Relaxed surfaces of Sr2AlSi2NO6 (P-421m)

Miller indices refer to the conventional cell with roughly a = 7.8 Å, c = 5.2 Å. A slab's termination, or an adsorbate's site, needn't be the most stable one. Unless it was free, the lattice is the bulk crystal's, which may come from another functional.

A (201) slab (8 Al, 8 N, 48 O, 16 Si and 16 Sr atoms), relaxed in r2SCAN+rVV10 with the first 40 atoms held:
96
Lattice="7.8086 0 0 0 13.0071 0 0 0 28.3136" pbc="T T F"
Si 6.718 6.808 11.857
Sr 5.132 9.607 11.975
O 0.718 1.003 12.082
Sr 6.581 3.213 12.057
N 3.904 11.816 12.098
O 5.078 1.288 12.491
Al 3.904 5.975 12.596
O 5.234 7.139 12.572
O 1.33 11.315 12.619
Al 0 12.479 12.596
O 1.174 4.159 12.7
Sr 2.677 2.234 13.134
O 4.622 4.444 13.109
N 0 6.639 13.093
Sr 1.228 8.847 13.216
Si 2.814 11.646 13.334
Si 1.091 5.499 13.602
O 2.575 6.278 13.72
O 6.634 9.729 13.945
O 3.187 10.201 14.104
O 7.091 12.414 14.209
O 2.73 12.885 14.369
O 6.479 3.329 14.594
Si 4.995 4.108 14.712
Si 6.718 10.968 14.98
Sr 5.132 0.76 15.097
N 3.904 2.968 15.22
O 0.718 5.163 15.205
Sr 6.581 7.373 15.18
O 5.078 5.448 15.613
O 1.33 2.468 15.742
Al 0 3.632 15.718
Al 3.904 10.135 15.718
O 5.234 11.299 15.694
O 1.174 8.319 15.823
O 4.622 8.604 16.231
N 0 10.798 16.216
Sr 1.228 0 16.339
Sr 2.677 6.394 16.256
Si 2.814 2.799 16.456
O 6.346 1.353 7.894
O 7.129 4.115 8.075
O 6.531 8.044 8.371
Si 6.707 2.675 8.689
Sr 5.399 5.53 8.798
Si 5.133 8.699 8.803
N 3.923 7.634 8.913
Sr 6.863 12.142 8.891
O 0.521 10.125 9.244
O 5.043 10.209 9.246
O 5.155 3.133 9.496
Al 0.075 8.509 9.494
O 1.252 0.003 9.644
O 1.306 7.226 9.569
Al 4.119 1.839 9.854
O 4.681 0.243 10.027
N 7.74 2.459 10.016
Sr 1.07 4.713 9.981
Sr 2.566 11.043 9.967
Si 2.815 7.473 10.183
Si 1.064 1.352 10.468
O 2.561 2.188 10.505
O 6.646 5.548 10.847
O 3.204 6.02 10.938
O 7.01 8.236 11.055
O 2.824 8.703 11.241
O 6.497 12.142 11.483
Si 5.034 12.906 11.621
Si 1.129 9.708 16.692
O 2.593 10.472 16.831
O 6.729 0.904 17.072
O 3.106 1.371 17.258
O 7.109 3.587 17.375
O 2.742 4.059 17.466
O 6.465 7.419 17.808
Si 4.968 8.255 17.846
Si 6.719 2.134 18.13
Sr 4.975 4.894 18.333
N 3.836 7.148 18.297
O 0.777 9.364 18.286
Sr 6.47 11.571 18.347
Al 0.215 7.768 18.459
O 5.21 2.381 18.744
O 5.156 9.604 18.67
Al 3.979 1.098 18.819
O 1.25 6.474 18.818
O 1.139 12.405 19.068
O 4.425 12.489 19.069
N 0.019 1.973 19.401
Sr 2.959 10.472 19.422
Si 1.229 0.909 19.51
Sr 1.494 4.077 19.516
Si 2.803 6.932 19.624
O 2.626 1.563 19.943
O 3.225 5.492 20.239
O 2.442 8.254 20.42

A (001) slab (4 Al, 4 N, 24 O, 8 Si and 8 Sr atoms), relaxed in r2SCAN+rVV10:
48
Lattice="7.8086 0 0 0 7.8086 0 0 0 25.6652" pbc="T T F"
Sr 2.714 1.191 8.105
Sr 5.095 6.618 8.105
O 5.012 1.108 8.82
O 2.797 6.701 8.82
N 0 3.904 9.333
O 0.789 1.302 9.387
O 2.603 3.115 9.387
O 5.206 4.694 9.387
O 7.019 6.507 9.387
Si 1.044 2.86 10.013
Si 6.765 4.948 10.013
Al 0 0 10.26
Al 3.904 3.904 10.26
Si 5.011 1.107 10.455
Si 2.798 6.702 10.455
N 3.904 0 11.024
O 6.479 0.738 11.15
O 4.643 2.575 11.15
O 3.166 5.234 11.15
O 1.33 7.07 11.15
O 1.145 2.76 11.638
O 6.664 5.049 11.638
Sr 6.585 2.68 12.775
Sr 1.224 5.128 12.775
Sr 2.68 1.224 12.89
Sr 5.128 6.585 12.89
O 5.049 1.145 14.027
O 2.76 6.664 14.027
O 0.738 1.33 14.515
O 2.575 3.166 14.515
O 5.234 4.643 14.515
O 7.07 6.479 14.515
N 0 3.904 14.642
Si 1.107 2.798 15.211
Si 6.702 5.011 15.211
Al 0 0 15.405
Al 3.904 3.904 15.405
Si 4.948 1.044 15.653
Si 2.86 6.765 15.653
N 3.904 0 16.332
O 6.507 0.789 16.278
O 4.694 2.603 16.278
O 3.115 5.206 16.278
O 1.302 7.019 16.278
O 1.108 2.797 16.845
O 6.701 5.012 16.845
Sr 6.618 2.714 17.56
Sr 1.191 5.095 17.56

A (102) slab (10 Al, 10 N, 60 O, 20 Si and 20 Sr atoms), relaxed in r2SCAN+rVV10 with the first 66 atoms held:
120
Lattice="7.8086 0 0 0 16.4605 0 0 0 30.5318" pbc="T T F"
Si 6.718 8.096 12.049
Al 3.904 6.991 12.182
O 7.091 9.723 12.238
O 6.479 3.678 12.319
N 3.904 3.025 12.629
O 2.73 10.021 12.637
Sr 6.581 14.078 12.635
Si 1.091 6.027 12.738
O 1.33 2.317 12.773
O 5.234 7.962 12.824
Si 4.995 4.251 12.859
O 6.634 0.258 12.96
N 0 7.253 12.968
Sr 2.677 12.66 12.962
O 2.575 6.6 13.278
O 3.187 0.555 13.359
Al 0 3.287 13.415
Si 2.814 2.182 13.549
Sr 5.132 10.331 13.738
O 1.174 14.49 13.702
O 0.718 4.838 13.865
O 4.622 14.492 14.2
Sr 1.228 8.999 14.326
O 5.078 4.84 14.363
Si 6.718 0.688 14.516
Al 3.904 16.043 14.649
O 7.091 2.315 14.705
O 6.479 12.73 14.787
O 2.73 2.612 15.105
Sr 6.581 6.67 15.102
N 3.904 12.077 15.096
O 1.33 11.369 15.24
Si 1.091 15.079 15.205
O 5.234 0.553 15.292
Si 4.995 13.303 15.327
Sr 2.677 5.252 15.43
O 6.634 9.31 15.427
N 0 16.305 15.436
O 2.575 15.652 15.745
O 3.187 9.607 15.827
Al 0 12.339 15.883
Si 2.814 11.234 16.016
Sr 5.132 2.922 16.206
O 1.174 7.082 16.169
O 0.718 13.89 16.332
O 4.622 7.084 16.667
Sr 1.228 1.591 16.794
O 5.078 13.892 16.83
Si 6.718 9.74 16.983
Al 3.904 8.635 17.116
O 7.091 11.367 17.172
O 6.479 5.322 17.254
N 3.904 4.668 17.563
O 2.73 11.664 17.572
Sr 6.581 15.722 17.569
O 1.33 3.96 17.707
Si 1.091 7.67 17.673
Si 4.995 5.895 17.794
O 5.234 9.605 17.759
O 6.634 1.901 17.895
N 0 8.897 17.903
Sr 2.677 14.304 17.897
O 2.575 8.244 18.213
O 3.187 2.198 18.294
Al 0 4.93 18.35
Si 2.814 3.825 18.483
Sr 6.909 13.083 7.959
O 6.472 15.339 8.089
O 1.212 12.789 8.867
O 4.69 12.815 9.05
Si 6.666 15.706 9.622
Sr 1.184 7.501 9.711
O 6.617 11.274 9.852
O 7.043 0.765 10.072
Si 5.037 11.601 10.15
N 4.105 10.295 10.24
Si 1.085 13.477 10.283
Al 4.198 13.963 10.293
Sr 6.674 5.15 10.45
O 1.368 9.725 10.373
O 5.128 15.428 10.436
O 6.729 7.557 10.509
N 7.702 14.642 10.465
O 2.538 14.161 10.819
O 3.096 7.927 10.949
Al 0.065 10.76 10.957
Si 2.9 9.606 11.073
O 1.093 5.524 11.189
Sr 5.144 1.231 11.436
O 0.735 12.314 11.498
O 4.856 12.673 11.499
Sr 1.072 0.011 11.777
O 4.736 5.486 11.756
O 0.832 6.436 18.776
Sr 4.977 11.911 18.754
O 0.952 15.709 19.032
O 4.639 16.068 19.033
Sr 1.24 10.691 19.096
O 4.998 6.398 19.343
Si 6.804 2.315 19.459
Al 3.97 1.162 19.575
O 7 3.995 19.582
O 6.442 14.221 19.713
O 2.824 4.364 20.023
Sr 2.77 6.772 20.082
O 1.224 12.954 20.095
N 3.797 13.74 20.067
O 5.273 2.196 20.159
Al 0.294 14.419 20.239
Si 4.99 14.905 20.249
N 0.201 1.626 20.291
Si 1.133 0.32 20.382
O 3.138 11.157 20.46
O 2.712 0.648 20.68
Sr 5.088 4.421 20.821
Si 2.761 12.676 20.91
O 0.786 15.567 21.482
O 5.117 15.593 21.665
O 2.567 13.043 22.443
Sr 3.005 15.299 22.573

A (101) slab (6 Al, 6 N, 36 O, 12 Si and 12 Sr atoms), relaxed in r2SCAN+rVV10 with the first 34 atoms held:
72
Lattice="7.8086 0 0 0 9.3822 0 0 0 29.8365" pbc="T T F"
O 6.634 2.724 12.029
Si 2.814 4.736 12.091
O 5.078 7.514 12.177
O 3.187 3.116 12.336
Sr 6.581 0.092 12.409
Sr 2.677 8.192 13.098
O 7.091 5.168 13.172
O 1.174 0.77 13.331
Si 6.718 3.549 13.417
O 2.73 5.56 13.479
O 4.622 0.903 13.811
Al 3.904 2.517 13.836
O 5.234 3.623 14.201
N 0 2.977 14.526
Sr 5.132 6.149 14.46
Si 1.091 1.733 14.626
O 6.479 8.739 14.84
O 2.575 2.428 14.997
Si 4.995 0.052 15.21
N 3.904 8.19 15.31
Sr 1.228 5.019 15.377
O 1.33 7.545 15.636
O 0.718 0.883 16.026
Al 0 8.65 16
O 6.634 5.608 16.358
Si 2.814 7.619 16.42
O 5.078 1.015 16.506
Sr 6.581 2.975 16.738
O 3.187 5.999 16.665
Sr 2.677 1.693 17.427
O 7.091 8.051 17.5
O 1.174 3.653 17.659
Si 6.718 6.432 17.746
O 2.73 8.443 17.808
O 6.313 0.007 7.767
Sr 6.887 7.194 8.19
Si 6.67 0.837 9.079
O 7.115 2.386 9.065
O 1.224 7.247 9.051
O 4.788 7.42 9.531
Al 4.1 8.921 9.922
O 5.122 0.899 9.973
N 7.684 0.014 10.166
Sr 5.268 3.372 10.229
Si 1.069 8.235 10.275
O 6.522 5.823 10.502
O 2.533 9.061 10.606
Si 5.033 6.485 10.899
Sr 1.075 2.178 10.988
N 3.929 5.285 11
O 1.312 4.607 11.394
Al 0.05 5.776 11.674
O 0.746 7.411 11.72
O 4.65 3.756 18.117
Al 3.954 5.391 18.162
O 5.216 6.561 18.442
N 0.025 5.882 18.836
Sr 4.98 8.989 18.848
Si 1.129 4.683 18.937
O 6.437 2.106 19.231
O 2.618 5.344 19.335
Si 4.973 2.932 19.561
Sr 1.364 7.796 19.607
N 3.78 1.772 19.67
O 1.217 0.886 19.863
Al 0.196 2.246 19.915
O 0.884 3.748 20.306
Si 2.766 0.949 20.758
O 5.128 3.921 20.785
O 3.21 8.781 20.772
Sr 2.983 3.974 21.647
O 2.409 1.778 22.069

A (100) slab (4 Al, 4 N, 24 O, 8 Si and 8 Sr atoms), relaxed in r2SCAN+rVV10:
48
Lattice="5.2012 0 0 0 7.8086 0 0 0 29.7724" pbc="T T F"
O 4.193 4.752 7.783
O 3.714 0.999 7.92
Sr 2.753 6.413 7.879
Si 0.01 1.192 8.32
O 0.807 2.566 8.359
Al 5.084 3.977 8.968
N 0.847 7.753 8.957
O 0.904 5.216 9.796
Si 0.215 6.689 10.115
O 3.809 6.691 10.244
Sr 2.591 1.253 10.293
O 4.29 3.132 10.36
O 0.922 7.155 11.568
Sr 2.518 5.137 11.715
O 1.372 2.721 11.813
Si 4.96 2.814 11.853
O 4.255 1.338 12.244
Al 5.197 0.015 12.929
N 4.354 3.922 12.926
O 4.291 6.487 13.645
Si 4.974 5.001 14.02
O 1.385 5.084 14.094
Sr 2.535 2.68 14.17
O 0.915 0.72 14.267
O 4.287 4.625 15.505
Sr 2.666 6.585 15.602
O 3.816 1.179 15.678
Si 0.227 1.096 15.752
O 0.91 2.583 16.127
N 0.848 0.018 16.847
Al 0.004 3.919 16.843
O 0.946 5.242 17.528
Si 0.241 6.718 17.919
O 3.829 6.626 17.959
Sr 2.683 1.233 18.057
O 4.279 3.25 18.205
O 0.911 7.036 19.412
O 1.393 2.786 19.529
Sr 2.61 5.157 19.48
Si 4.987 2.785 19.657
O 4.297 1.312 19.976
Al 0.118 0.073 20.804
N 4.354 3.849 20.815
O 4.394 6.47 21.414
Si 5.191 5.096 21.452
Sr 2.448 2.508 21.894
O 1.488 4.904 21.853
O 1.008 0.848 21.989

A (201) slab (12 Al, 12 N, 72 O, 24 Si and 24 Sr atoms), relaxed in r2SCAN+rVV10 with the first 48 atoms held:
144
Lattice="7.8086 0 0 0 13.0071 0 0 0 34.5585" pbc="T T F"
O 7.091 12.414 14.209
O 2.73 12.885 14.369
O 6.479 3.329 14.594
Si 4.995 4.108 14.712
Si 6.718 10.968 14.98
Sr 5.132 0.76 15.097
N 3.904 2.968 15.22
O 0.718 5.163 15.205
Sr 6.581 7.373 15.18
O 5.078 5.448 15.613
O 1.33 2.468 15.742
Al 0 3.632 15.718
Al 3.904 10.135 15.718
O 5.234 11.299 15.694
O 1.174 8.319 15.823
O 4.622 8.604 16.231
N 0 10.798 16.216
Sr 1.228 0 16.339
Sr 2.677 6.394 16.256
Si 2.814 2.799 16.456
Si 1.091 9.659 16.724
O 2.575 10.437 16.842
O 6.634 0.881 17.067
O 3.187 1.353 17.227
O 7.091 3.566 17.332
O 2.73 4.038 17.491
O 6.479 7.489 17.716
Si 4.995 8.268 17.834
Si 6.718 2.121 18.102
Sr 5.132 4.92 18.22
N 3.904 7.128 18.343
O 0.718 9.322 18.327
Sr 6.581 11.533 18.302
O 5.078 9.607 18.736
Al 3.904 1.288 18.84
O 5.234 2.451 18.817
Al 0 7.791 18.84
O 1.33 6.628 18.864
O 1.174 12.479 18.945
N 0 1.951 19.338
Sr 2.677 10.553 19.379
O 4.622 12.764 19.354
Sr 1.228 4.159 19.461
Si 2.814 6.958 19.579
Si 1.091 0.811 19.846
O 2.575 1.59 19.964
O 6.634 5.041 20.19
O 3.187 5.513 20.349
O 6.548 1.285 7.873
O 7.125 4.074 8.108
O 6.536 8 8.381
Si 6.727 2.611 8.71
Sr 5.347 5.428 8.805
Si 5.142 8.643 8.83
N 3.916 7.589 8.88
Sr 6.9 12.107 8.851
O 0.56 10.089 9.229
O 5.068 10.141 9.314
O 5.172 3.011 9.482
Al 0.07 8.488 9.492
O 1.294 7.203 9.572
O 1.206 12.949 9.819
O 4.586 0.081 9.879
Sr 1.061 4.677 9.877
Sr 2.608 11.033 9.91
N 7.752 2.449 10.061
Al 4.214 1.782 10.208
Si 2.813 7.441 10.152
Si 1.073 1.353 10.539
O 2.555 2.169 10.585
O 6.634 5.544 10.849
O 3.199 5.968 10.885
O 6.992 8.237 11.063
O 2.845 8.657 11.229
O 6.511 12.176 11.48
Si 4.999 12.805 11.458
Si 6.694 6.808 11.856
O 4.89 1.391 11.97
Sr 6.633 3.276 12.064
Sr 5.112 9.574 12.059
N 3.93 11.771 12.137
O 0.712 1.058 12.188
Al 3.873 5.937 12.532
O 5.205 7.093 12.575
Al 0.039 12.486 12.59
O 1.142 4.183 12.69
O 1.338 11.304 12.655
O 4.596 4.418 13.11
N 7.788 6.661 13.098
Sr 2.597 2.297 13.168
Sr 1.244 8.836 13.153
Si 2.814 11.632 13.348
Si 1.074 5.519 13.591
O 2.565 6.276 13.682
O 6.637 9.718 13.962
O 3.186 10.184 14.113
O 7.09 7.742 20.445
O 2.733 8.208 20.596
O 6.469 11.65 20.877
Si 4.978 12.408 20.968
Si 6.718 6.294 21.21
O 0.691 0.501 21.448
Sr 6.501 2.623 21.391
Sr 5.149 9.091 21.405
N 3.884 11.266 21.461
O 5.046 0.736 21.868
O 5.243 6.622 21.904
Al 3.943 5.44 21.968
O 1.301 10.833 21.984
Al 7.777 11.99 22.027
O 4.616 3.861 22.37
N 0.025 6.155 22.422
Sr 2.729 1.644 22.494
Sr 1.208 8.352 22.499
O 0.985 3.528 22.589
Si 2.79 11.119 22.702
Si 1.095 5.121 23.1
O 2.607 5.75 23.079
O 6.749 9.27 23.33
O 3.087 9.689 23.496
O 7.104 11.958 23.674
O 2.73 12.382 23.71
O 6.459 2.751 23.973
Si 4.977 3.566 24.019
Al 0.31 3.138 24.35
Si 6.717 10.485 24.406
N 3.848 2.47 24.497
Sr 6.512 6.893 24.648
Sr 4.965 0.242 24.682
O 0.682 4.838 24.68
O 5.111 4.978 24.74
O 5.199 10.724 24.986
O 1.267 1.908 25.076
Al 3.975 9.438 25.066
O 1.163 7.785 25.244
O 4.464 7.838 25.33
Sr 2.995 5.819 25.707
Si 1.238 9.283 25.729
N 0.012 10.337 25.678
Si 2.823 2.308 25.849
Sr 1.442 12.499 25.753
O 2.632 9.927 26.178
O 3.221 0.845 26.451
O 2.643 3.634 26.685

A (001) slab (6 Al, 6 N, 36 O, 12 Si and 12 Sr atoms), relaxed in r2SCAN+rVV10 with the first 28 atoms held:
72
Lattice="7.8086 0 0 0 7.8086 0 0 0 30.8664" pbc="T T F"
Sr 6.581 2.677 12.764
Sr 1.228 5.132 12.764
Sr 2.677 1.228 12.901
Sr 5.132 6.581 12.901
O 5.078 1.174 14.044
O 2.73 6.634 14.044
O 0.718 1.33 14.517
O 2.575 3.187 14.517
O 5.234 4.622 14.517
O 7.091 6.479 14.517
N 0 3.904 14.604
Si 1.091 2.814 15.21
Si 6.718 4.995 15.21
Al 0 0 15.433
Al 3.904 3.904 15.433
Si 4.995 1.091 15.656
Si 2.814 6.718 15.656
N 3.904 0 16.262
O 6.479 0.718 16.35
O 4.622 2.575 16.35
O 3.187 5.234 16.35
O 1.33 7.091 16.35
O 1.174 2.73 16.823
O 6.634 5.078 16.823
Sr 6.581 2.677 17.965
Sr 1.228 5.132 17.965
Sr 2.677 1.228 18.102
Sr 5.132 6.581 18.102
Sr 2.712 1.192 8.096
Sr 5.097 6.616 8.096
O 5.004 1.1 8.822
O 2.804 6.709 8.822
N 0 3.904 9.337
O 0.788 1.301 9.378
O 2.603 3.116 9.378
O 5.206 4.692 9.378
O 7.02 6.507 9.378
Si 1.046 2.858 10.009
Si 6.762 4.95 10.009
Al 0 0 10.254
Al 3.904 3.904 10.254
Si 5.008 1.103 10.456
Si 2.801 6.705 10.456
N 3.904 0 11.042
O 6.478 0.735 11.146
O 4.64 2.574 11.146
O 3.169 5.235 11.146
O 1.331 7.073 11.146
O 1.154 2.75 11.632
O 6.654 5.059 11.632
O 5.059 1.154 19.234
O 2.75 6.654 19.234
O 0.735 1.331 19.721
O 2.574 3.169 19.721
O 5.235 4.64 19.721
O 7.073 6.478 19.721
N 0 3.904 19.825
Si 1.103 2.801 20.411
Si 6.705 5.008 20.411
Al 0 0 20.612
Al 3.904 3.904 20.612
Si 4.95 1.046 20.858
Si 2.858 6.762 20.858
N 3.904 0 21.529
O 6.507 0.788 21.488
O 4.692 2.603 21.488
O 3.116 5.206 21.488
O 1.301 7.02 21.488
O 1.1 2.804 22.044
O 6.709 5.004 22.044
Sr 6.616 2.712 22.77
Sr 1.192 5.097 22.77

A (101) slab (10 Al, 10 N, 60 O, 20 Si and 20 Sr atoms), relaxed in r2SCAN+rVV10 with the first 48 atoms held:
120
Lattice="7.8086 0 0 0 9.3822 0 0 0 38.4942" pbc="T T F"
O 2.575 2.428 14.997
Si 4.995 0.052 15.21
N 3.904 8.19 15.31
Sr 1.228 5.019 15.377
O 1.33 7.545 15.636
O 0.718 0.883 16.026
Al 0 8.65 16
O 6.634 5.608 16.358
Si 2.814 7.619 16.42
O 5.078 1.015 16.506
Sr 6.581 2.975 16.738
O 3.187 5.999 16.665
Sr 2.677 1.693 17.427
O 7.091 8.051 17.5
O 1.174 3.653 17.659
Si 6.718 6.432 17.746
O 2.73 8.443 17.808
O 4.622 3.786 18.139
Al 3.904 5.401 18.165
O 5.234 6.506 18.53
Sr 5.132 9.032 18.788
N 0 5.86 18.855
Si 1.091 4.617 18.955
O 6.479 2.24 19.169
O 2.575 5.312 19.325
Si 4.995 2.935 19.539
N 3.904 1.692 19.639
Sr 1.228 7.902 19.706
O 1.33 1.046 19.964
Al 0 2.151 20.329
O 0.718 3.766 20.355
Si 2.814 1.12 20.748
O 6.634 8.491 20.686
O 5.078 3.899 20.835
O 3.187 8.883 20.994
Sr 6.581 5.859 21.067
O 7.091 1.553 21.829
Sr 2.677 4.577 21.756
O 1.174 6.537 21.988
O 2.73 1.944 22.137
Si 6.718 9.315 22.075
O 4.622 6.669 22.468
Al 3.904 8.284 22.494
O 5.234 0.007 22.859
Sr 5.132 2.533 23.117
N 0 8.744 23.184
Si 1.091 7.5 23.284
O 6.479 5.124 23.498
O 6.469 0.049 7.721
Sr 6.895 7.22 8.084
Si 6.679 0.819 9.091
O 7.104 2.383 9.135
O 1.142 7.136 9.155
O 4.703 7.342 9.289
O 5.134 0.82 9.953
N 7.696 0.012 10.193
Al 4.195 8.77 10.195
Sr 5.243 3.273 10.289
Si 1.057 8.212 10.306
O 6.492 5.847 10.469
O 2.519 9 10.644
Si 4.97 6.467 10.672
Sr 1.081 2.158 10.923
N 3.936 5.258 11.005
O 1.294 4.602 11.439
Al 0.018 5.78 11.637
O 4.849 7.805 11.705
O 0.68 7.417 11.787
O 6.652 2.678 12.116
Si 2.814 4.711 12.082
O 3.2 3.072 12.296
Sr 6.634 0.098 12.435
O 7.016 5.192 13.141
Sr 2.591 8.203 13.134
O 1.143 0.803 13.333
Si 6.714 3.57 13.455
O 2.781 5.531 13.493
O 4.62 0.889 13.81
Al 3.895 2.504 13.817
O 5.224 3.604 14.234
Sr 5.086 6.099 14.508
Si 1.083 1.758 14.632
N 0.005 3.018 14.567
O 6.472 8.719 14.843
O 2.568 8.216 23.651
N 3.909 4.534 23.928
Si 4.987 5.794 23.862
Sr 1.182 1.453 23.986
O 1.32 3.948 24.261
Al 7.8 5.048 24.678
O 0.716 6.663 24.684
O 6.686 2.021 25.001
Si 2.81 3.982 25.039
O 5.048 6.749 25.161
O 3.112 2.36 25.353
Sr 6.496 8.731 25.36
Sr 2.73 7.454 26.06
O 7.104 4.48 26.199
Si 6.718 2.841 26.413
O 2.748 4.874 26.379
O 4.585 0.136 26.708
O 0.945 9.129 26.79
Al 3.922 1.772 26.857
O 5.198 2.95 27.055
N 0.031 2.294 27.489
Sr 4.985 5.394 27.572
Si 1.066 1.085 27.822
O 6.423 7.935 27.85
O 2.588 1.705 28.025
Sr 1.339 4.279 28.205
Si 4.961 8.722 28.188
N 3.792 7.54 28.301
Al 0.29 8.164 28.299
O 1.23 6.732 28.541
O 0.798 0.21 29.205
O 5.047 0.416 29.34
O 3.2 5.169 29.359
Si 2.774 6.733 29.403
Sr 2.991 0.332 30.41
O 2.565 7.503 30.773
